Relaxed crystal structures

Sr7CoMn4Sb4O24 (P1), relaxed in HSE06:
{"group": "P1", "cell": {"a": 7.66, "b": 10.069, "c": 7.659, "alpha": 67.2, "beta": 89.94, "gamma": 112.93}, "sites": [["Co", "1a", 0.8977, 0.3042, 0.6421], ["Sr", "1a", 0.3732, 0.2483, 0.6363], ["Sr", "1a", 0.1256, 0.7496, 0.8621], ["Sr", "1a", 0.6258, 0.7537, 0.8666], ["Sr", "1a", 0.3752, 0.2439, 0.1425], ["Sr", "1a", 0.8747, 0.2471, 0.1483], ["Sr", "1a", 0.6277, 0.7555, 0.3577], ["Sr", "1a", 0.1285, 0.7576, 0.3672], ["Mn", "1a", 0.0039, 0.0066, -0.0079], ["Mn", "1a", 0.2469, 0.4914, 0.2601], ["Mn", "1a", 0.5049, 0.007, 0.4973], ["Mn", "1a", 0.7457, 0.4999, 0.75], ["Sb", "1a", 0, 0.0023, 0.5022], ["Sb", "1a", 0.2486, 0.4989, 0.7483], ["Sb", "1a", 0.5079, 0.0026, -0.0103], ["Sb", "1a", 0.7475, 0.4952, 0.2579], ["O", "1a", 0.084, 0.2707, 0.8293], ["O", "1a", 0.1487, 0.2316, 0.3852], ["O", "1a", -0.0225, 0.0109, 0.2375], ["O", "1a", 1.0342, -0.014, 0.7624], ["O", "1a", 0.7594, 0.0272, 0.5195], ["O", "1a", 0.2429, -0.0249, 0.4773], ["O", "1a", 0.3548, 0.7719, 0.1202], ["O", "1a", 0.3873, 0.7279, 0.6364], ["O", "1a", 0.3053, 0.509, 0.4895], ["O", "1a", 0.1983, 0.4903, 0.0095], ["O", "1a", 1.0029, 0.5219, 0.689], ["O", "1a", 0.4806, 0.4603, 0.8118], ["O", "1a", 0.5991, 0.2666, 0.3721], ["O", "1a", 0.6699, 0.2324, 0.8449], ["O", "1a", 0.4541, -0.0174, 0.7493], ["O", "1a", 0.5409, 0.0182, 0.2397], ["O", "1a", 0.2735, 0.0456, 1.0021], ["O", "1a", 0.7368, -0.0446, -0.0034], ["O", "1a", 0.8597, 0.7695, 0.6127], ["O", "1a", 0.8995, 0.7231, 0.1375], ["O", "1a", 0.7879, 0.4881, 1.0025], ["O", "1a", 0.701, 0.5079, 0.5043], ["O", "1a", 0.5084, 0.5264, 0.1942], ["O", "1a", -0.0219, 0.4487, 0.3432]]}

Sr7Mn4InSb4O24 (P1), relaxed in HSE06:
{"group": "P1", "cell": {"a": 7.761, "b": 9.987, "c": 7.743, "alpha": 66.64, "beta": 89.84, "gamma": 112.83}, "sites": [["In", "1a", 0.8768, 0.2761, 0.6125], ["Sr", "1a", 0.3824, 0.2573, 0.625], ["Sr", "1a", 0.1442, 0.7642, 0.8694], ["Sr", "1a", 0.623, 0.7445, 0.8815], ["Sr", "1a", 0.3728, 0.2562, 0.1235], ["Sr", "1a", 0.8712, 0.2423, 0.123], ["Sr", "1a", 0.6161, 0.7492, 0.3803], ["Sr", "1a", 0.1153, 0.7478, 0.3744], ["Mn", "1a", 0, 0.0106, -0.0033], ["Mn", "1a", 0.2506, 0.4963, 0.2547], ["Mn", "1a", 0.4999, 0.0028, 0.5003], ["Mn", "1a", 0.7567, 0.5082, 0.7515], ["Sb", "1a", -0.0016, 0.0104, 0.497], ["Sb", "1a", 0.2487, 0.4993, 0.7512], ["Sb", "1a", 0.5013, -0.0007, -0.0029], ["Sb", "1a", 0.7569, 0.5019, 0.2521], ["O", "1a", 0.1422, 0.2651, 0.9015], ["O", "1a", 0.1098, 0.2394, 0.3407], ["O", "1a", 0.0192, -0.0249, 0.261], ["O", "1a", 0.9693, 0.0743, 0.7157], ["O", "1a", 0.7339, -0.0141, 0.4678], ["O", "1a", 0.2625, 0.0255, 0.5265], ["O", "1a", 0.3737, 0.7684, 0.1463], ["O", "1a", 0.3417, 0.7335, 0.6066], ["O", "1a", 0.2898, 0.4806, 0.505], ["O", "1a", 0.217, 0.5252, -0.0061], ["O", "1a", 0.9918, 0.4685, 0.7044], ["O", "1a", 0.5002, 0.5124, 0.7857], ["O", "1a", 0.6624, 0.2637, 0.4298], ["O", "1a", 0.6446, 0.2282, 0.8339], ["O", "1a", 0.5048, -0.0429, 0.7658], ["O", "1a", 0.4881, 0.0399, 0.2305], ["O", "1a", 0.251, 0.0138, 0.9535], ["O", "1a", 0.7476, -0.0162, 0.0477], ["O", "1a", 0.8998, 0.7803, 0.6561], ["O", "1a", 0.8817, 0.7357, 0.0934], ["O", "1a", 0.7659, 0.4559, 1.0342], ["O", "1a", 0.7345, 0.5404, 0.4747], ["O", "1a", 0.4951, 0.491, 0.2161], ["O", "1a", 0.0066, 0.4896, 0.3168]]}

Sr7MgMn4Sb4O24 (P1), relaxed in r2SCAN:
{"group": "P1", "cell": {"a": 7.724, "b": 10.061, "c": 7.686, "alpha": 67.03, "beta": 89.83, "gamma": 113.2}, "sites": [["Mg", "1a", 0.8345, 0.3261, 0.5961], ["Sr", "1a", 0.3595, 0.2476, 0.625], ["Sr", "1a", 0.138, 0.7642, 0.8677], ["Sr", "1a", 0.6258, 0.7541, 0.8744], ["Sr", "1a", 0.3703, 0.2491, 0.125], ["Sr", "1a", 0.8732, 0.242, 0.128], ["Sr", "1a", 0.6227, 0.7484, 0.3761], ["Sr", "1a", 0.1267, 0.7574, 0.3709], ["Mn", "1a", 0.0013, 0.0063, -0.0046], ["Mn", "1a", 0.2429, 0.4952, 0.2566], ["Mn", "1a", 0.5048, 0.0054, 0.4973], ["Mn", "1a", 0.75, 0.5088, 0.7511], ["Sb", "1a", -0.0021, 0.0029, 0.5002], ["Sb", "1a", 0.2451, 0.4992, 0.7507], ["Sb", "1a", 0.5059, 0.0025, -0.0068], ["Sb", "1a", 0.7483, 0.5005, 0.2469], ["O", "1a", 0.1385, 0.2671, 0.8881], ["O", "1a", 0.1209, 0.2354, 0.3607], ["O", "1a", 0.03, -0.0131, 0.2514], ["O", "1a", 0.9695, 0.0109, 0.7495], ["O", "1a", 0.7385, -0.0121, 0.4634], ["O", "1a", 0.2585, 0.0074, 0.529], ["O", "1a", 0.3757, 0.7684, 0.1377], ["O", "1a", 0.3567, 0.732, 0.6161], ["O", "1a", 0.2942, 0.4905, 0.5012], ["O", "1a", 0.2063, 0.516, -0.0009], ["O", "1a", 0.9856, 0.4884, 0.7035], ["O", "1a", 0.5062, 0.5064, 0.7941], ["O", "1a", 0.6433, 0.2672, 0.407], ["O", "1a", 0.6364, 0.2336, 0.8386], ["O", "1a", 0.5107, -0.0351, 0.7592], ["O", "1a", 0.4862, 0.0344, 0.2335], ["O", "1a", 0.2523, 0.0098, 0.9594], ["O", "1a", 0.7499, -0.0124, 0.0471], ["O", "1a", 0.8882, 0.7659, 0.6327], ["O", "1a", 0.8739, 0.7316, 0.117], ["O", "1a", 0.7793, 0.4729, 1.0102], ["O", "1a", 0.716, 0.5111, 0.5019], ["O", "1a", 0.494, 0.498, 0.2071], ["O", "1a", -0.0031, 0.4898, 0.3172]]}

Sr7Mn4AlSb4O24 (P1), relaxed in r2SCAN:
{"group": "P1", "cell": {"a": 7.818, "b": 10.127, "c": 7.715, "alpha": 66.71, "beta": 89.94, "gamma": 113.8}, "sites": [["Al", "1a", 0.8171, 0.3578, 0.5884], ["Sr", "1a", 0.3505, 0.2453, 0.6267], ["Sr", "1a", 0.145, 0.7716, 0.8642], ["Sr", "1a", 0.6274, 0.7598, 0.8748], ["Sr", "1a", 0.368, 0.2475, 0.125], ["Sr", "1a", 0.878, 0.2375, 0.1279], ["Sr", "1a", 0.6169, 0.7466, 0.3801], ["Sr", "1a", 0.1264, 0.7609, 0.3694], ["Mn", "1a", 0.0033, 0.0067, -0.004], ["Mn", "1a", 0.2373, 0.492, 0.2627], ["Mn", "1a", 0.5081, 0.0069, 0.4978], ["Mn", "1a", 0.75, 0.5208, 0.7598], ["Sb", "1a", -0.0005, 0.0026, 0.5005], ["Sb", "1a", 0.2419, 0.4986, 0.7523], ["Sb", "1a", 0.5096, 0.0029, -0.0081], ["Sb", "1a", 0.7442, 0.5, 0.2446], ["O", "1a", 0.141, 0.2652, 0.8953], ["O", "1a", 0.1205, 0.235, 0.3559], ["O", "1a", 0.0171, -0.0201, 0.2557], ["O", "1a", 0.9884, 0.0107, 0.7498], ["O", "1a", 0.7367, -0.021, 0.4789], ["O", "1a", 0.2646, 0.0155, 0.5122], ["O", "1a", 0.3712, 0.7686, 0.1455], ["O", "1a", 0.3438, 0.7322, 0.6112], ["O", "1a", 0.2969, 0.4891, 0.5041], ["O", "1a", 0.1957, 0.5168, 0.0003], ["O", "1a", 0.9804, 0.4757, 0.7025], ["O", "1a", 0.5012, 0.5167, 0.7924], ["O", "1a", 0.6507, 0.268, 0.4403], ["O", "1a", 0.6499, 0.2344, 0.8189], ["O", "1a", 0.4967, -0.0442, 0.765], ["O", "1a", 0.5095, 0.0491, 0.2236], ["O", "1a", 0.2627, 0.0183, 0.968], ["O", "1a", 0.747, -0.0205, 0.0409], ["O", "1a", 0.8959, 0.7657, 0.6404], ["O", "1a", 0.8809, 0.7297, 0.109], ["O", "1a", 0.7621, 0.4486, 1.0321], ["O", "1a", 0.7237, 0.5143, 0.5005], ["O", "1a", 0.4933, 0.4964, 0.2109], ["O", "1a", -0.0131, 0.4807, 0.3421]]}

Sr7PbMn4Sb4O24 (I-4), relaxed in r2SCAN:
{"group": "I-4", "cell": {"a": 7.717, "c": 16.785}, "sites": [["Sr", "2a", 0, 0, 0], ["Sr", "2b", 0, 0, 0.5], ["Sr", "2c", 0, 0.5, 0.25], ["Sr", "4e", 0, 0, 0.2502], ["Sr", "4f", 0, 0.5, 0.0002], ["Pb", "2d", 0, 0.5, 0.75], ["Mn", "8g", 0.2495, 0.2501, 0.1246], ["Sb", "8g", 0.2495, 0.7502, 0.1248], ["O", "8g", 0.0048, 0.2928, 0.6235], ["O", "8g", 0.0051, 0.295, 0.1247], ["O", "8g", 0.0048, 0.7942, 0.3753], ["O", "8g", 0.0048, 0.7958, 0.8755], ["O", "8g", 0.2477, 0.2523, 0.2584], ["O", "8g", 0.2494, 0.7503, 0.008]]}

Sr7Mn4GeSb4O24 (P1), relaxed in r2SCAN:
{"group": "P1", "cell": {"a": 7.73, "b": 10.04, "c": 7.726, "alpha": 67.21, "beta": 89.79, "gamma": 112.83}, "sites": [["Ge", "1a", 0.84, 0.3098, 0.6401], ["Sr", "1a", 0.3554, 0.2441, 0.6233], ["Sr", "1a", 0.1355, 0.7636, 0.8738], ["Sr", "1a", 0.6229, 0.7545, 0.8788], ["Sr", "1a", 0.3691, 0.2457, 0.1296], ["Sr", "1a", 0.8766, 0.2467, 0.1375], ["Sr", "1a", 0.6228, 0.7528, 0.3732], ["Sr", "1a", 0.1329, 0.7625, 0.3686], ["Mn", "1a", 0.0012, 0.0057, -0.002], ["Mn", "1a", 0.2443, 0.4965, 0.2564], ["Mn", "1a", 0.5041, 0.0066, 0.4984], ["Mn", "1a", 0.7512, 0.5155, 0.7523], ["Sb", "1a", -0.0037, 0.0007, 0.5021], ["Sb", "1a", 0.25, 0.4987, 0.7528], ["Sb", "1a", 0.5052, 0.0011, -0.0019], ["Sb", "1a", 0.7486, 0.4995, 0.2488], ["O", "1a", 0.1423, 0.2675, 0.8788], ["O", "1a", 0.1251, 0.233, 0.3755], ["O", "1a", 0.0377, 0.0023, 0.2443], ["O", "1a", 0.9647, -0.0246, 0.7686], ["O", "1a", 0.7388, -0.0103, 0.4649], ["O", "1a", 0.2542, 0, 0.5338], ["O", "1a", 0.3804, 0.7676, 0.1248], ["O", "1a", 0.3531, 0.7299, 0.6312], ["O", "1a", 0.2997, 0.4999, 0.499], ["O", "1a", 0.2036, 0.5042, 0.0045], ["O", "1a", 0.9836, 0.4866, 0.7089], ["O", "1a", 0.5093, 0.5084, 0.795], ["O", "1a", 0.6242, 0.2678, 0.3486], ["O", "1a", 0.6358, 0.2373, 0.8728], ["O", "1a", 0.5178, -0.0179, 0.7541], ["O", "1a", 0.469, 0.0092, 0.2486], ["O", "1a", 0.2537, 0.0104, 0.9627], ["O", "1a", 0.7525, -0.0073, 0.046], ["O", "1a", 0.8842, 0.7636, 0.6062], ["O", "1a", 0.8626, 0.7299, 0.1556], ["O", "1a", 0.8047, 0.5146, 0.989], ["O", "1a", 0.7067, 0.4649, 0.5282], ["O", "1a", 0.4956, 0.5038, 0.2091], ["O", "1a", 0.0053, 0.5052, 0.2949]]}

Sr7CaMn4Sb4O24 (I-4), relaxed in HSE06:
{"group": "I-4", "cell": {"a": 7.659, "c": 16.805}, "sites": [["Sr", "2a", 0, 0, 0], ["Sr", "2b", 0, 0, 0.5], ["Sr", "2c", 0, 0.5, 0.25], ["Sr", "4e", 0, 0, 0.249], ["Sr", "4f", 0, 0.5, 0.0002], ["Ca", "2d", 0, 0.5, 0.75], ["Mn", "8g", 0.2491, 0.2504, 0.8738], ["Sb", "8g", 0.2482, 0.251, 0.6256], ["O", "8g", 0.004, 0.7037, 0.1262], ["O", "8g", 0.0047, 0.2025, 0.3733], ["O", "8g", 0.0051, 0.2017, 0.8769], ["O", "8g", 0.0057, 0.6978, 0.6278], ["O", "8g", 0.2443, 0.7457, 0.7586], ["O", "8g", 0.2466, 0.2476, 0.5095]]}

Sr7CdMn4Sb4O24 (P1), relaxed in HSE06:
{"group": "P1", "cell": {"a": 7.656, "b": 10.019, "c": 7.674, "alpha": 67.63, "beta": 90.1, "gamma": 113.02}, "sites": [["Cd", "1a", 0.8699, 0.2397, 0.6402], ["Sr", "1a", 0.3748, 0.2546, 0.6235], ["Sr", "1a", 0.1219, 0.7427, 0.8713], ["Sr", "1a", 0.625, 0.75, 0.8798], ["Sr", "1a", 0.375, 0.247, 0.129], ["Sr", "1a", 0.874, 0.2485, 0.1287], ["Sr", "1a", 0.6257, 0.7477, 0.379], ["Sr", "1a", 0.1287, 0.7541, 0.3737], ["Mn", "1a", 0.0003, 0.0012, -0.0015], ["Mn", "1a", 0.2458, 0.4919, 0.2582], ["Mn", "1a", 0.5043, 0.0034, 0.4978], ["Mn", "1a", 0.7487, 0.4965, 0.7526], ["Sb", "1a", -0.0001, 0.0006, 0.5009], ["Sb", "1a", 0.2467, 0.4994, 0.75], ["Sb", "1a", 0.5025, 0.0002, -0.004], ["Sb", "1a", 0.7491, 0.4939, 0.2577], ["O", "1a", 0.0988, 0.2691, 0.8512], ["O", "1a", 0.1398, 0.2307, 0.3799], ["O", "1a", 0.0422, -0.0032, 0.2456], ["O", "1a", 0.956, 0.0116, 0.7491], ["O", "1a", 0.753, 0.0133, 0.4443], ["O", "1a", 0.2457, -0.0202, 0.5521], ["O", "1a", 0.3603, 0.7691, 0.1092], ["O", "1a", 0.3875, 0.7304, 0.6416], ["O", "1a", 0.2992, 0.5078, 0.4921], ["O", "1a", 0.2021, 0.4933, 0.0103], ["O", "1a", 1.009, 0.5311, 0.6993], ["O", "1a", 0.4885, 0.4721, 0.8048], ["O", "1a", 0.6042, 0.2638, 0.3699], ["O", "1a", 0.6503, 0.2319, 0.8723], ["O", "1a", 0.5555, 0.0043, 0.7403], ["O", "1a", 0.4615, 0.0052, 0.2489], ["O", "1a", 0.2595, 0.0259, 0.9446], ["O", "1a", 0.7422, -0.0286, 0.0556], ["O", "1a", 0.8655, 0.7693, 0.6232], ["O", "1a", 0.8932, 0.725, 0.1343], ["O", "1a", 0.7876, 0.4892, 1.0036], ["O", "1a", 0.7071, 0.5062, 0.5045], ["O", "1a", 0.5046, 0.5174, 0.2024], ["O", "1a", -0.0183, 0.4539, 0.3307]]}

Sr7Mn4GaSb4O24 (P1), relaxed in HSE06:
{"group": "P1", "cell": {"a": 7.792, "b": 10.211, "c": 7.733, "alpha": 66.59, "beta": 89.76, "gamma": 113.57}, "sites": [["Ga", "1a", 0.8559, 0.3651, 0.6059], ["Sr", "1a", 0.3603, 0.2493, 0.6293], ["Sr", "1a", 0.1281, 0.7613, 0.8684], ["Sr", "1a", 0.6102, 0.7624, 0.8595], ["Sr", "1a", 0.3694, 0.24, 0.1298], ["Sr", "1a", 0.8805, 0.253, 0.1413], ["Sr", "1a", 0.6224, 0.7532, 0.3629], ["Sr", "1a", 0.1344, 0.7765, 0.3625], ["Mn", "1a", 0.0015, 0.0129, -0.011], ["Mn", "1a", 0.2448, 0.4918, 0.2626], ["Mn", "1a", 0.5049, 0.0123, 0.4908], ["Mn", "1a", 0.75, 0.533, 0.7522], ["Sb", "1a", -0.0016, 0.0064, 0.4976], ["Sb", "1a", 0.2475, 0.4992, 0.7531], ["Sb", "1a", 0.5095, 0.0025, -0.0125], ["Sb", "1a", 0.7375, 0.4979, 0.2472], ["O", "1a", 0.103, 0.2684, 0.8797], ["O", "1a", 0.1465, 0.234, 0.3645], ["O", "1a", -0.007, -0.0065, 0.2448], ["O", "1a", 1.0181, -0.0006, 0.7542], ["O", "1a", 0.7517, 0.0172, 0.4879], ["O", "1a", 0.2421, -0.0209, 0.496], ["O", "1a", 0.3544, 0.774, 0.1343], ["O", "1a", 0.3801, 0.7305, 0.6177], ["O", "1a", 0.2993, 0.492, 0.4995], ["O", "1a", 0.2015, 0.5155, 0.0049], ["O", "1a", 1.01, 0.5176, 0.6844], ["O", "1a", 0.4775, 0.4791, 0.8146], ["O", "1a", 0.5871, 0.267, 0.3746], ["O", "1a", 0.6743, 0.2306, 0.8285], ["O", "1a", 0.4722, -0.032, 0.7543], ["O", "1a", 0.528, 0.0385, 0.223], ["O", "1a", 0.2767, 0.0437, 0.9795], ["O", "1a", 0.7336, -0.0457, 0.0151], ["O", "1a", 0.8614, 0.7746, 0.6202], ["O", "1a", 0.9016, 0.7233, 0.1419], ["O", "1a", 0.8013, 0.4867, 1.0165], ["O", "1a", 0.7113, 0.4899, 0.5063], ["O", "1a", 0.5092, 0.5357, 0.1918], ["O", "1a", -0.0308, 0.4376, 0.353]]}

Sr7Mn4FeSb4O24 (P1), relaxed in HSE06:
{"group": "P1", "cell": {"a": 7.666, "b": 10.075, "c": 7.678, "alpha": 67.11, "beta": 89.86, "gamma": 112.96}, "sites": [["Fe", "1a", 0.9011, 0.3142, 0.6352], ["Sr", "1a", 0.3722, 0.2477, 0.6361], ["Sr", "1a", 0.1252, 0.7501, 0.8618], ["Sr", "1a", 0.6242, 0.755, 0.8662], ["Sr", "1a", 0.3768, 0.2421, 0.1411], ["Sr", "1a", 0.8764, 0.2461, 0.1477], ["Sr", "1a", 0.6264, 0.7544, 0.3592], ["Sr", "1a", 0.1272, 0.7598, 0.3661], ["Mn", "1a", 0.0038, 0.0064, -0.0076], ["Mn", "1a", 0.2471, 0.4915, 0.2596], ["Mn", "1a", 0.5052, 0.0066, 0.4975], ["Mn", "1a", 0.7465, 0.5015, 0.75], ["Sb", "1a", 0, 0.0017, 0.5023], ["Sb", "1a", 0.2496, 0.4988, 0.7504], ["Sb", "1a", 0.5083, 0.002, -0.0097], ["Sb", "1a", 0.7462, 0.4948, 0.2567], ["O", "1a", 0.0848, 0.2702, 0.8408], ["O", "1a", 0.1491, 0.231, 0.3799], ["O", "1a", -0.0228, 0.004, 0.2411], ["O", "1a", 1.0342, -0.0109, 0.7605], ["O", "1a", 0.7591, 0.0257, 0.5156], ["O", "1a", 0.2427, -0.0262, 0.4809], ["O", "1a", 0.3548, 0.7713, 0.1244], ["O", "1a", 0.3898, 0.7276, 0.6328], ["O", "1a", 0.2988, 0.5019, 0.4941], ["O", "1a", 0.2014, 0.4956, 0.0082], ["O", "1a", 1.0053, 0.5253, 0.6906], ["O", "1a", 0.4821, 0.461, 0.8114], ["O", "1a", 0.5967, 0.2664, 0.373], ["O", "1a", 0.6697, 0.2312, 0.8448], ["O", "1a", 0.4564, -0.0217, 0.7517], ["O", "1a", 0.5397, 0.0203, 0.2388], ["O", "1a", 0.2732, 0.0442, 1.0006], ["O", "1a", 0.7367, -0.0457, -0.0005], ["O", "1a", 0.8591, 0.7684, 0.617], ["O", "1a", 0.9004, 0.7221, 0.1353], ["O", "1a", 0.7857, 0.4851, 1.0038], ["O", "1a", 0.7042, 0.5082, 0.5037], ["O", "1a", 0.5089, 0.5281, 0.195], ["O", "1a", -0.0231, 0.447, 0.3409]]}

Sr7Mn4SnSb4O24 (P1), relaxed in HSE06:
{"group": "P1", "cell": {"a": 7.7, "b": 10.048, "c": 7.679, "alpha": 67.53, "beta": 89.85, "gamma": 112.57}, "sites": [["Sn", "1a", 0.8864, 0.2899, 0.6097], ["Sr", "1a", 0.3699, 0.2452, 0.6267], ["Sr", "1a", 0.1315, 0.7625, 0.8696], ["Sr", "1a", 0.627, 0.7548, 0.8731], ["Sr", "1a", 0.3717, 0.244, 0.1281], ["Sr", "1a", 0.8734, 0.2458, 0.1287], ["Sr", "1a", 0.6245, 0.7489, 0.3754], ["Sr", "1a", 0.1298, 0.7594, 0.3708], ["Mn", "1a", 0, 0.0018, -0.0013], ["Mn", "1a", 0.251, 0.5008, 0.2498], ["Mn", "1a", 0.5016, 0.0014, 0.5], ["Mn", "1a", 0.7497, 0.5035, 0.7501], ["Sb", "1a", -0.0024, 0, 0.5007], ["Sb", "1a", 0.2525, 0.5001, 0.7529], ["Sb", "1a", 0.5026, -0.0001, -0.0007], ["Sb", "1a", 0.747, 0.5003, 0.2474], ["O", "1a", 0.1399, 0.2702, 0.8753], ["O", "1a", 0.1199, 0.2305, 0.379], ["O", "1a", 0.0404, 0.0008, 0.244], ["O", "1a", 0.9613, -0.0182, 0.7641], ["O", "1a", 0.7409, -0.0079, 0.4606], ["O", "1a", 0.2552, 0.0008, 0.5365], ["O", "1a", 0.3783, 0.7676, 0.1263], ["O", "1a", 0.3594, 0.7287, 0.6282], ["O", "1a", 0.2917, 0.4914, 0.5003], ["O", "1a", 0.2023, 0.5065, 0.0033], ["O", "1a", 0.991, 0.4917, 0.7017], ["O", "1a", 0.5083, 0.5051, 0.7965], ["O", "1a", 0.6281, 0.2701, 0.359], ["O", "1a", 0.6176, 0.231, 0.8827], ["O", "1a", 0.5201, -0.0203, 0.7551], ["O", "1a", 0.4633, 0.0055, 0.2526], ["O", "1a", 0.248, 0.0044, 0.9609], ["O", "1a", 0.7509, -0.0089, 0.0476], ["O", "1a", 0.8866, 0.7668, 0.6093], ["O", "1a", 0.8701, 0.7287, 0.1422], ["O", "1a", 0.8022, 0.5039, 0.9925], ["O", "1a", 0.701, 0.4898, 0.5106], ["O", "1a", 0.4969, 0.5063, 0.1995], ["O", "1a", -0.0009, 0.4911, 0.3082]]}

Sr7ZnMn4Sb4O24 (P1), relaxed in HSE06:
{"group": "P1", "cell": {"a": 7.704, "b": 10.117, "c": 7.647, "alpha": 67.2, "beta": 89.89, "gamma": 113.2}, "sites": [["Zn", "1a", 0.8339, 0.3273, 0.5972], ["Sr", "1a", 0.357, 0.2465, 0.625], ["Sr", "1a", 0.1409, 0.7659, 0.8656], ["Sr", "1a", 0.6282, 0.7552, 0.8735], ["Sr", "1a", 0.3723, 0.2487, 0.1251], ["Sr", "1a", 0.8746, 0.2424, 0.1278], ["Sr", "1a", 0.6212, 0.7494, 0.376], ["Sr", "1a", 0.1238, 0.7555, 0.3727], ["Mn", "1a", 0.003, 0.0064, -0.0052], ["Mn", "1a", 0.2427, 0.4932, 0.2581], ["Mn", "1a", 0.5065, 0.006, 0.4963], ["Mn", "1a", 0.75, 0.5103, 0.7507], ["Sb", "1a", -0.0008, 0.0019, 0.4994], ["Sb", "1a", 0.2457, 0.4987, 0.7516], ["Sb", "1a", 0.5072, 0.0017, -0.0075], ["Sb", "1a", 0.7469, 0.5, 0.2477], ["O", "1a", 0.1391, 0.27, 0.8898], ["O", "1a", 0.1251, 0.2314, 0.3597], ["O", "1a", 0.0281, -0.0165, 0.2518], ["O", "1a", 0.9756, 0.009, 0.7496], ["O", "1a", 0.741, -0.0101, 0.4634], ["O", "1a", 0.2585, 0.0035, 0.5273], ["O", "1a", 0.3722, 0.7714, 0.1397], ["O", "1a", 0.3576, 0.7284, 0.6161], ["O", "1a", 0.2944, 0.4888, 0.5023], ["O", "1a", 0.2054, 0.5169, -0.0003], ["O", "1a", 0.987, 0.4924, 0.7037], ["O", "1a", 0.506, 0.5053, 0.7963], ["O", "1a", 0.6347, 0.2699, 0.4056], ["O", "1a", 0.6418, 0.2308, 0.8364], ["O", "1a", 0.5071, -0.0394, 0.7607], ["O", "1a", 0.4944, 0.0396, 0.2296], ["O", "1a", 0.2577, 0.016, 0.9578], ["O", "1a", 0.7488, -0.0178, 0.0456], ["O", "1a", 0.8876, 0.7678, 0.6328], ["O", "1a", 0.8796, 0.7273, 0.1153], ["O", "1a", 0.775, 0.4685, 1.0124], ["O", "1a", 0.7163, 0.5188, 0.498], ["O", "1a", 0.4958, 0.5033, 0.2037], ["O", "1a", -0.0078, 0.4812, 0.3226]]}
